Relaxed structures from a DFT study of interstitial H near the interface of amorphous HfO2 on amorphous InGa3Zn2O8

They can include metastable forms and reference structures, such as a clean host or a free molecule. Learned potentials proposed many of the starting structures, and made any amorphous part.

A periodic cell (Ga30HHf40In10O160Zn20, charge -1), relaxed in r2SCAN:
261
Lattice="11 0 0 0 11 0 0 0 25.96" pbc="T T T"
Ga 0.866 4.726 0.329
O 0.532 1.293 0.399
Ga 1.783 9.35 0.554
O 4.455 5.698 0.73
O 4.288 10.963 0.676
O 0.45 8.101 0.902
O 3.41 8.419 0.897
Zn 4.749 1.877 0.985
In 9.629 2.445 1.02
O 10.23 5.796 1.034
O 7.643 9.894 1.312
Zn 7.252 0.788 1.717
O 7.16 5.831 1.669
Zn 7.042 7.92 1.743
O 1.809 5.508 1.755
In 9.761 9.787 1.793
Zn 5.683 4.559 2.041
O 1.057 10.371 1.953
Ga 1.356 1.306 2.11
O 6.201 2.601 2.138
Ga 4.485 9.744 2.094
O 3.136 1.998 2.185
O 0.596 3.087 2.34
Ga 0.474 6.773 2.317
O 8.989 7.767 2.34
O 9.302 0.844 2.444
Ga 8.869 5.589 2.523
In 3.443 6.754 2.463
O 8.89 3.697 2.577
Zn 2.645 3.809 2.742
O 5.208 8.053 2.857
O 5.755 0.036 2.994
O 1.695 7.848 3.189
O 4.238 4.897 3.393
O 3.344 10.13 3.501
Zn 7.519 2.847 3.616
O 10.558 5.81 3.624
Zn 4.024 0.982 3.703
Ga 1.488 9.661 3.725
Ga 0.151 4.075 3.872
O 10.284 9.634 3.966
O 1.145 0.777 4.054
O 8.111 6.048 4.262
In 10.053 0.789 4.471
In 9.032 7.938 4.475
Ga 6.724 10.636 4.482
O 1.883 4.26 4.59
Ga 5.421 7.869 4.714
O 7.071 8.873 4.719
O 7.993 0.971 4.929
O 3.455 6.909 4.889
O 10.242 2.956 5.017
O 6.586 3.538 5.108
Ga 3.448 5.06 5.172
O 3.657 1.957 5.263
Ga 7.18 5.182 5.537
O 1.605 9.349 5.597
O 5.858 6.424 5.73
O 5.844 0.245 5.982
In 1.871 1.238 6.011
Ga 2.74 8.049 6.125
Zn 5.028 2.896 6.162
O 9.715 7.903 6.441
O 4.557 8.701 6.355
O 10.779 0.324 6.532
Zn 10.99 9.322 6.675
Ga 7.421 1.129 6.758
Ga 10.43 3.405 6.783
O 4.049 4.527 6.847
Ga 4.725 10.39 7.13
O 1.021 2.634 7.323
O 7.919 5.203 7.255
O 10.518 5.15 7.283
O 3.017 0.029 7.402
Zn 5.643 7.244 7.418
O 9.052 2.327 7.531
O 6.27 2.336 7.572
Ga 9.095 6.628 7.611
O 2.021 7.456 7.711
O 8.277 10.763 7.763
Ga 9.894 0.644 8.171
O 7.384 7.661 8.231
Zn 0.907 5.905 8.261
In 7.672 3.62 8.648
O 0.389 9.824 8.648
O 5.751 10.423 8.641
Ga 4.184 4.687 8.774
O 4.524 6.675 8.887
Ga 7.424 9.436 8.858
Ga 2.186 10.356 8.909
Zn 1.746 2.674 9.027
Zn 5.408 1.588 9.193
O 3.738 2.906 9.177
O 10.185 6.914 9.193
Ga 2.832 7.419 9.455
O 5.995 4.646 9.576
O 2.345 5.496 9.585
O 3.448 9.204 9.611
O 1.927 0.802 9.967
O 9.892 1.009 9.989
O 7.165 2.05 10.045
Ga 10.708 8.704 10.004
O 8.934 9.328 10.108
In 6.293 6.665 10.202
O 8.855 4.179 10.408
O 6.409 8.851 10.495
O 1.321 7.867 10.604
Ga 9.532 5.889 10.662
Ga 4.864 9.944 10.691
O 4.78 0.77 10.796
O 1.097 3.183 10.756
Ga 8.314 0.961 10.991
Zn 0.461 0.453 11.113
O 8.126 6.874 11.184
In 3.238 2.039 11.272
Ga 1.8 4.855 11.381
Zn 7.176 3.484 11.477
O 3.481 4.076 11.725
O 10.961 5.395 11.678
Ga 7.96 8.812 11.684
O 5.018 6.769 11.867
O 0.046 9.617 11.864
In 10.22 3.203 12.055
O 7.697 10.686 12.161
O 4.579 9.517 12.446
O 8.286 2.136 12.478
Ga 4.678 5.14 12.527
Ga 1.122 8.093 12.509
O 10.849 1.274 12.729
O 2.1 6.37 12.809
O 2.633 0.982 12.949
O 6.213 4.206 12.867
Zn 5.701 8.132 13.192
O 1.139 3.714 13.343
O 7.613 8.267 13.397
O 10.585 7.459 13.457
Zn 10.308 10.45 13.463
O 9.558 4.374 13.748
Zn 3.453 10.342 13.671
Hf 0.241 5.56 13.871
Hf 7.302 0.8 14.013
O 2.121 8.71 14.037
Hf 1.322 1.903 14.164
O 5.559 1.952 14.382
O 4.355 5.284 14.395
Zn 8.913 7.435 14.563
Hf 3.217 6.998 14.678
O 8.845 10.655 14.707
Hf 5.797 3.946 14.912
O 4.961 8.008 14.968
O 0.505 10.978 15.11
O 1.706 5.751 15.326
O 6.108 10.669 15.311
O 8.143 2.116 15.361
O 10.716 2.4 15.385
O 2.66 2.375 15.594
O 3.309 10.686 15.587
O 7.305 4.963 15.656
O 10.141 5.884 15.664
Hf 9.275 3.95 15.774
Hf 9.727 0.851 16.11
Hf 4.673 1.146 16.109
O 7.944 7.741 16.247
Hf 1.603 9.581 16.173
O 2.76 7.778 16.54
Hf 6.197 8.914 16.453
O 5.069 3.268 16.621
O 0.027 8.142 16.641
O 0.152 4.045 17.093
Hf 0.774 6.257 17.051
Hf 1.973 3.068 17.33
O 5.508 7.208 17.51
O 10.207 10.424 17.501
O 6.014 1.11 17.645
Hf 7.149 5.851 17.62
O 8.664 4.408 17.669
Hf 9.248 8.544 17.751
O 7.583 9.748 17.841
O 9.459 1.851 17.906
O 3.534 1.833 17.996
O 2.368 4.945 17.976
O 5.009 9.671 17.998
O 2.136 10.101 17.96
Hf 3.767 8.046 18.4
O 1.032 1.738 18.519
Hf 5.4 2.827 18.718
O 6.12 4.69 18.772
O 8.38 6.947 18.765
O 1.748 7.528 18.84
Hf 10.11 3.649 18.907
O 10.84 5.774 18.867
Hf 10.119 0.427 19.276
Hf 6.464 10.899 19.274
Hf 2.731 0.503 19.358
O 10.245 8.547 19.515
O 7.005 2.138 19.84
O 3.875 6.481 19.753
Hf 1.838 5.653 19.865
O 4.717 0.895 20.051
O 3.278 9.425 20.096
O 0.833 3.873 20.224
O 8.406 10.764 20.159
O 0.817 10.882 20.271
O 4.369 3.463 20.394
O 8.967 4.581 20.366
Hf 1.151 8.839 20.425
O 9.911 2.105 20.469
Hf 9.681 6.514 20.493
O 6.184 9.617 20.927
O 0.637 6.957 21.02
O 2.448 1.679 21.112
Hf 4.582 5.306 21.292
Hf 7.683 3.28 21.352
Hf 0.622 2.294 21.54
O 8.22 7.488 21.49
O 6.541 4.959 21.636
O 2.547 5.468 21.752
Hf 8.147 9.509 21.824
Hf 4.325 9.002 21.916
O 10.294 9.405 21.946
Hf 4.298 1.984 21.975
O 5.217 7.141 22.139
O 2.302 8.377 22.145
O 10.328 5.769 22.485
O 4.257 10.944 22.521
O 6.285 2.204 22.552
O 4.216 3.922 22.912
O 8.793 2.754 22.995
H 8.144 4.972 22.979
Hf 1.367 6.611 23.014
Hf 7.089 6.59 22.965
O 0.442 0.882 23.203
O 0.606 3.422 23.162
O 7.157 8.638 23.482
O 8.655 10.673 23.468
Hf 10.661 10.103 23.732
Hf 9.732 4.42 23.851
O 3.185 1.694 24.027
O 0.341 8.162 24.015
O 4.229 8.917 24.045
O 3.082 6.268 24.327
Hf 7.152 2.188 24.452
O 5.79 5.854 24.488
O 8.555 6.486 24.637
Hf 3.942 10.861 24.569
O 6.063 0.278 24.677
Hf 1.267 2.097 24.681
Hf 4.066 4.414 24.815
O 0.43 5.769 24.755
O 1.906 10.327 24.979
Hf 7.462 9.892 25.134
O 8.119 3.798 25.252
Hf 4.545 7.383 25.319
O 5.424 2.975 25.41
Hf 10.2 7.299 25.439
O 10.688 3.453 25.504
O 9.565 9.363 25.503
O 2.341 3.697 25.61
Zn 7.259 5.411 25.772
O 8.191 1.15 25.885
O 6.236 8.307 25.926

A periodic cell (Ga30HHf40In10O160Zn20, charge -1), relaxed in r2SCAN:
261
Lattice="11 0 0 0 11 0 0 0 25.96" pbc="T T T"
O 6.315 8.386 0.028
Ga 0.896 4.83 0.195
O 0.638 1.294 0.342
Ga 1.842 9.309 0.541
O 4.307 10.957 0.635
O 4.545 5.711 0.737
O 0.596 7.982 0.803
Zn 4.778 1.856 0.949
O 3.487 8.428 0.891
O 10.295 5.808 0.967
In 9.721 2.427 1.059
O 7.713 9.938 1.365
Zn 7.287 0.839 1.729
O 1.855 5.474 1.694
O 7.202 5.843 1.713
Zn 7.101 7.94 1.788
In 9.803 9.803 1.834
O 1.054 10.33 1.918
Ga 1.407 1.271 2.091
O 6.216 2.601 2.141
Zn 5.718 4.554 2.064
Ga 4.526 9.752 2.067
O 3.167 1.998 2.153
Ga 0.532 6.747 2.278
O 9.065 7.757 2.338
O 0.598 3.006 2.364
In 3.494 6.743 2.432
O 9.363 0.858 2.46
Ga 8.918 5.592 2.529
O 8.911 3.704 2.552
Zn 2.652 3.809 2.689
O 5.247 8.059 2.857
O 5.781 0.043 2.979
O 1.735 7.839 3.154
O 4.253 4.88 3.374
O 3.366 10.146 3.457
Zn 7.555 2.863 3.616
O 10.612 5.774 3.572
Zn 4.065 0.996 3.683
Ga 1.531 9.652 3.715
Ga 0.177 4.039 3.868
O 1.192 0.743 4.042
O 10.312 9.635 3.984
O 8.191 6.033 4.293
In 10.101 0.793 4.489
In 9.068 7.939 4.488
Ga 6.76 10.641 4.464
O 1.91 4.224 4.558
Ga 5.454 7.87 4.706
O 7.111 8.876 4.692
O 8.034 0.967 4.925
O 3.478 6.88 4.873
O 10.243 2.955 5.025
O 6.618 3.546 5.101
Ga 3.468 5.031 5.148
O 3.704 1.962 5.249
Ga 7.224 5.18 5.556
O 1.631 9.32 5.576
O 5.907 6.432 5.719
O 5.88 0.246 5.963
In 1.911 1.266 5.995
Ga 2.758 8.016 6.104
Zn 5.073 2.893 6.17
O 4.572 8.693 6.32
O 10.829 0.339 6.538
O 9.746 7.902 6.45
Zn 0.022 9.326 6.66
Ga 7.478 1.115 6.756
Ga 10.433 3.402 6.795
O 4.082 4.525 6.824
Ga 4.736 10.386 7.087
O 1.058 2.672 7.293
O 7.939 5.182 7.281
O 10.527 5.152 7.279
O 3.03 0.03 7.376
Zn 5.651 7.238 7.408
O 6.327 2.319 7.57
O 9.095 2.314 7.579
Ga 9.11 6.622 7.615
O 2.013 7.449 7.685
O 8.332 10.759 7.771
Ga 9.955 0.615 8.213
O 7.407 7.653 8.204
Zn 0.905 5.9 8.272
O 0.37 9.856 8.641
O 5.789 10.399 8.577
In 7.686 3.607 8.706
Ga 4.193 4.683 8.757
Ga 7.441 9.423 8.832
O 4.529 6.68 8.873
Ga 2.186 10.371 8.887
Zn 1.732 2.692 9.013
O 3.749 2.885 9.107
Zn 5.499 1.51 9.153
O 10.188 6.916 9.202
Ga 2.83 7.415 9.417
O 5.985 4.638 9.539
O 3.449 9.199 9.545
O 2.351 5.49 9.57
O 1.934 0.811 9.954
O 9.933 1.016 10.049
Ga 10.7 8.729 10.008
O 7.169 2.062 10.113
O 8.919 9.362 10.117
In 6.324 6.636 10.169
O 8.815 4.176 10.483
O 6.4 8.822 10.454
O 1.328 7.876 10.566
O 4.817 0.702 10.722
Ga 9.538 5.879 10.676
Ga 4.854 9.886 10.662
O 1.126 3.185 10.756
Ga 8.314 0.922 10.989
In 3.349 2.07 11.132
Zn 0.527 0.504 11.196
O 8.143 6.888 11.163
Ga 1.837 4.872 11.404
Zn 7.261 3.464 11.66
O 3.53 4.091 11.654
O 10.965 5.357 11.669
Ga 7.918 8.826 11.673
O 0.07 9.643 11.813
O 5.167 6.639 11.894
In 10.333 3.12 12.077
O 7.604 10.702 12.166
O 4.497 9.374 12.375
O 8.427 2.064 12.498
Ga 1.137 8.084 12.466
Ga 4.775 5.029 12.556
O 2.073 6.366 12.778
O 2.914 1.065 12.873
O 0.109 1.294 12.927
O 6.076 3.849 13.058
Zn 5.685 8.064 13.186
O 1.24 3.78 13.338
O 10.581 7.473 13.378
O 7.59 8.265 13.368
Zn 10.344 10.422 13.442
Zn 3.411 10.281 13.568
O 9.623 4.256 13.744
Hf 0.181 5.566 13.846
O 2.13 8.671 13.995
Hf 7.388 0.845 14.062
Hf 1.793 2.076 14.146
O 4.237 5.29 14.338
Zn 8.974 7.603 14.542
Hf 3.126 6.959 14.683
O 8.835 10.706 14.677
O 5.707 1.872 14.909
O 4.894 7.922 14.942
O 0.263 10.493 15.127
Hf 5.343 3.83 15.188
O 6.142 10.477 15.249
O 8.521 2.155 15.287
O 1.594 5.727 15.31
O 3.025 10.878 15.376
O 3.174 2.896 15.454
O 7.061 4.923 15.614
O 9.987 5.983 15.574
Hf 8.928 4.167 15.715
O 0.671 1.929 15.816
Hf 9.944 0.834 16.062
O 7.993 7.926 16.16
Hf 1.554 9.467 16.178
Hf 4.709 0.592 16.28
Hf 6.14 8.732 16.398
O 2.653 7.681 16.585
O 10.938 8.121 16.797
O 10.954 4.083 16.918
Hf 0.637 6.221 17.037
Hf 1.873 3.028 17.16
O 5.308 3.943 17.186
O 4.621 9.744 17.441
O 9.804 10.422 17.521
O 5.462 7.127 17.557
O 6.013 1.111 17.738
O 8.441 4.295 17.68
O 9.576 1.885 17.825
Hf 9.056 8.498 17.827
O 1.844 10.362 17.848
O 3.488 1.809 17.858
Hf 6.794 5.542 17.858
O 2.134 4.858 17.997
O 7.256 9.542 18.082
Hf 3.738 8.037 18.532
O 1.013 1.958 18.685
O 8.194 6.811 18.709
Hf 10.108 3.67 18.828
Hf 5.267 2.755 18.859
O 10.751 5.773 18.86
O 1.71 7.551 19.026
Hf 10.097 0.494 19.218
Hf 2.6 0.553 19.348
Hf 6.525 10.967 19.408
O 6.13 4.667 19.512
O 10.144 8.427 19.575
O 3.822 6.307 19.659
O 6.96 2.045 19.849
H 5.099 8.459 19.848
Hf 1.78 5.645 19.925
O 4.63 0.884 20.011
O 3.067 9.549 20.03
O 8.867 4.528 20.206
O 8.466 10.788 20.163
O 0.714 10.866 20.245
O 0.686 3.97 20.376
Hf 9.475 6.489 20.432
O 9.802 2.131 20.45
O 4.191 3.391 20.463
Hf 0.972 8.816 20.537
O 2.351 1.657 21.158
Hf 4.751 5.28 21.218
O 6.284 9.947 21.22
Hf 7.674 3.274 21.268
O 0.426 6.802 21.269
O 8.086 7.694 21.331
Hf 0.528 2.317 21.511
Hf 4.42 9.028 21.686
O 2.666 5.56 21.761
Hf 8.217 9.627 21.899
Hf 4.212 1.975 22.027
O 6.664 4.872 22.03
O 5.334 7.146 22.029
O 10.36 9.463 22.003
O 2.347 8.4 22.114
O 9.165 5.676 22.432
O 6.232 2.128 22.504
O 4.135 10.921 22.474
O 4.252 3.959 22.925
Hf 7.281 6.651 22.932
O 8.703 2.822 22.96
O 0.468 3.47 23.14
Hf 1.666 6.751 23.066
O 0.469 0.931 23.23
O 7.391 8.644 23.589
O 8.753 10.777 23.562
Hf 10.753 10.151 23.807
Hf 9.653 4.394 23.906
O 3.2 1.685 24.041
O 0.362 8.176 23.989
O 4.372 8.884 23.955
Hf 7.118 2.163 24.381
O 3.135 6.344 24.413
O 0.35 5.769 24.525
O 5.844 5.944 24.485
Hf 3.952 10.796 24.501
O 6.085 0.267 24.641
Hf 1.293 2.183 24.644
O 8.561 6.406 24.719
Hf 4.167 4.47 24.805
O 1.937 10.227 24.928
O 8.075 3.834 25.145
Hf 7.54 9.965 25.191
Hf 4.683 7.454 25.312
O 5.45 2.978 25.395
Hf 10.218 7.328 25.402
O 10.704 3.482 25.535
O 2.362 3.806 25.491
O 9.651 9.384 25.567
Zn 7.227 5.416 25.82
O 8.192 1.205 25.896

A periodic cell (Ga30HHf40In10O160Zn20, net moment 1 μB), relaxed in r2SCAN:
261
Lattice="11 0 0 0 11 0 0 0 25.96" pbc="T T T"
Ga 0.869 4.803 0.221
O 0.649 1.303 0.335
Ga 1.836 9.311 0.556
O 4.285 10.973 0.631
O 4.524 5.722 0.706
O 0.644 7.932 0.763
O 3.484 8.446 0.911
Zn 4.772 1.878 0.997
O 10.276 5.781 0.954
In 9.729 2.428 1.086
O 7.685 9.948 1.314
Zn 7.282 0.846 1.729
O 1.851 5.465 1.691
O 7.184 5.859 1.706
Zn 7.091 7.959 1.779
In 9.779 9.819 1.851
O 1.026 10.326 1.907
Ga 1.398 1.269 2.111
O 6.23 2.601 2.124
Zn 5.748 4.553 2.132
Ga 4.513 9.762 2.091
O 3.154 2.004 2.159
O 0.578 3.014 2.349
Ga 0.525 6.743 2.277
O 9.075 7.772 2.289
O 9.331 0.855 2.462
O 8.872 3.699 2.538
Ga 8.899 5.578 2.533
In 3.475 6.751 2.485
Zn 2.664 3.813 2.708
O 5.245 8.063 2.848
O 5.763 0.043 2.975
O 1.71 7.846 3.152
O 4.258 4.891 3.373
O 3.332 10.153 3.45
Zn 7.572 2.808 3.65
O 10.595 5.769 3.557
Zn 4.044 0.989 3.708
Ga 1.496 9.653 3.733
Ga 0.186 4.043 3.879
O 1.176 0.742 4.035
O 10.317 9.634 3.981
O 8.169 6.051 4.266
In 10.089 0.791 4.516
O 1.918 4.243 4.548
In 9.079 7.936 4.483
Ga 6.749 10.644 4.465
Ga 5.47 7.879 4.71
O 7.122 8.878 4.66
O 8.013 0.99 4.917
O 3.462 6.879 4.871
O 10.239 2.959 5.022
O 6.582 3.564 5.066
Ga 3.478 5.033 5.175
O 3.687 1.965 5.257
Ga 7.216 5.181 5.537
O 1.629 9.316 5.593
O 5.894 6.427 5.713
O 5.88 0.221 5.98
In 1.909 1.23 6.019
Ga 2.763 8.013 6.126
Zn 5.069 2.888 6.167
O 4.582 8.68 6.333
O 9.741 7.898 6.452
O 10.825 0.326 6.551
Zn 0.02 9.315 6.687
Ga 7.463 1.099 6.768
Ga 10.45 3.395 6.798
O 4.084 4.514 6.852
Ga 4.746 10.364 7.119
O 1.072 2.667 7.302
O 10.534 5.149 7.279
O 7.931 5.186 7.262
O 3.042 0.013 7.403
Zn 5.66 7.218 7.415
O 6.315 2.317 7.568
O 9.098 2.307 7.567
Ga 9.123 6.607 7.613
O 2.042 7.43 7.716
O 8.323 10.747 7.785
Ga 9.939 0.623 8.219
O 7.405 7.637 8.244
Zn 0.937 5.873 8.261
O 5.779 10.395 8.628
In 7.698 3.6 8.662
O 0.388 9.831 8.665
Ga 4.214 4.651 8.786
O 4.554 6.637 8.892
Ga 7.453 9.415 8.861
Ga 2.2 10.333 8.903
Zn 1.762 2.647 9.02
Zn 5.465 1.515 9.172
O 3.771 2.854 9.159
O 10.206 6.9 9.207
Ga 2.856 7.384 9.454
O 6.022 4.601 9.629
O 2.366 5.462 9.604
O 3.466 9.171 9.582
O 1.954 0.77 9.986
Ga 10.719 8.687 10.007
O 9.91 1.017 10.06
O 7.182 2.032 10.07
O 8.949 9.332 10.143
In 6.34 6.64 10.187
O 8.87 4.158 10.448
O 6.433 8.829 10.503
O 1.338 7.847 10.609
Ga 9.561 5.874 10.669
Ga 4.872 9.885 10.673
O 4.863 0.708 10.808
O 1.12 3.14 10.763
Ga 8.297 0.918 11.014
Zn 0.488 0.452 11.155
In 3.324 1.995 11.201
O 8.159 6.856 11.211
Ga 1.837 4.804 11.397
Zn 7.178 3.471 11.502
O 3.532 4.027 11.697
O 10.98 5.336 11.694
Ga 7.961 8.793 11.701
O 5.081 6.696 11.868
O 0.087 9.62 11.877
In 10.24 3.145 11.988
O 7.711 10.671 12.233
O 4.506 9.372 12.393
O 8.304 2.107 12.506
Ga 4.73 5.073 12.509
Ga 1.13 8.06 12.496
O 10.954 1.308 12.838
O 2.11 6.345 12.834
O 2.798 0.959 12.934
O 6.237 4.135 12.967
Zn 5.684 8.065 13.189
O 1.294 3.745 13.339
O 10.588 7.423 13.422
O 7.584 8.249 13.404
Zn 10.334 10.416 13.464
Zn 3.439 10.238 13.614
O 9.71 4.197 13.809
Hf 0.246 5.53 13.86
Hf 7.406 0.827 14.071
Hf 1.538 1.966 14.085
O 2.099 8.632 14.076
O 4.294 5.245 14.368
Zn 8.912 7.454 14.537
O 5.706 2.031 14.695
Hf 3.169 6.92 14.698
O 8.896 10.689 14.751
Hf 5.743 4.026 15.012
O 4.914 7.944 14.98
O 0.491 10.784 15.067
O 8.454 2.152 15.343
O 6.1 10.627 15.267
O 1.655 5.673 15.367
O 3.015 2.438 15.508
O 3.28 10.586 15.518
O 7.325 5.086 15.577
O 10.067 5.965 15.618
O 0.387 2.196 15.761
Hf 9.126 4.103 15.792
Hf 9.923 0.856 16.108
Hf 4.578 0.99 16.093
Hf 1.559 9.463 16.123
O 7.929 7.882 16.173
Hf 6.147 8.879 16.401
O 2.686 7.666 16.602
O 10.977 8.123 16.715
O 5.408 3.979 17.012
Hf 1.816 2.991 17.148
O 10.95 4.122 17.061
Hf 0.681 6.219 17.072
O 10.088 10.393 17.515
O 5.967 1.245 17.576
O 5.46 7.228 17.58
O 8.425 4.292 17.713
Hf 9.13 8.501 17.735
Hf 6.838 5.655 17.77
O 9.488 1.83 17.904
O 3.503 1.885 17.902
O 7.486 9.721 17.911
O 4.912 9.768 17.887
O 2.148 10.078 17.885
O 2.181 4.831 18.017
Hf 3.655 8.115 18.418
O 1.036 1.762 18.545
O 8.221 6.867 18.689
Hf 5.276 2.886 18.769
Hf 10.032 3.649 18.889
O 10.73 5.78 18.899
O 1.627 7.514 18.969
Hf 6.394 0.008 19.134
Hf 10.03 0.412 19.267
Hf 2.659 0.491 19.301
O 6.038 4.816 19.394
O 10.101 8.492 19.576
O 3.816 6.509 19.707
O 6.914 2.126 19.759
Hf 1.764 5.626 19.912
O 4.652 0.88 19.984
O 3.169 9.422 20.108
O 0.745 10.796 20.173
O 8.302 10.819 20.213
O 0.718 3.895 20.297
O 8.838 4.527 20.259
O 4.208 3.424 20.427
Hf 9.45 6.495 20.436
O 9.841 2.082 20.472
H 6.425 8.602 20.467
Hf 0.969 8.772 20.5
O 6.036 9.464 20.704
O 2.374 1.597 21.112
Hf 4.735 5.313 21.169
Hf 7.614 3.248 21.285
O 0.401 6.789 21.253
O 8.031 7.712 21.287
Hf 0.56 2.286 21.516
O 2.642 5.555 21.739
Hf 4.231 8.963 21.911
Hf 8.356 9.633 21.884
Hf 4.219 1.982 21.988
O 6.642 4.905 21.962
O 5.292 7.179 22.024
O 10.365 9.459 21.998
O 2.246 8.403 22.178
O 6.236 2.111 22.482
O 9.134 5.734 22.455
O 4.293 10.899 22.481
O 8.688 2.824 22.945
O 4.25 3.949 22.891
Hf 7.251 6.679 22.954
O 0.46 3.478 23.103
Hf 1.599 6.687 23.095
O 0.474 0.921 23.21
O 7.305 8.728 23.47
O 8.8 10.756 23.551
Hf 9.637 4.391 23.889
Hf 10.811 10.131 23.864
O 3.177 1.664 23.975
O 0.312 8.143 23.974
O 4.251 8.895 24.028
Hf 7.101 2.189 24.403
O 5.815 5.946 24.445
O 3.118 6.349 24.376
O 0.306 5.749 24.525
Hf 3.959 10.844 24.548
O 6.083 0.273 24.643
Hf 1.275 2.186 24.642
O 8.495 6.511 24.725
Hf 4.156 4.472 24.781
O 1.893 10.232 24.922
O 8.031 3.898 25.088
Hf 7.542 9.974 25.164
O 5.417 2.969 25.374
O 2.34 3.81 25.448
Hf 10.192 7.325 25.441
Hf 4.652 7.428 25.382
O 10.672 3.464 25.507
O 9.67 9.398 25.564
Zn 7.194 5.458 25.82
O 8.193 1.233 25.862
O 6.325 8.367 25.915
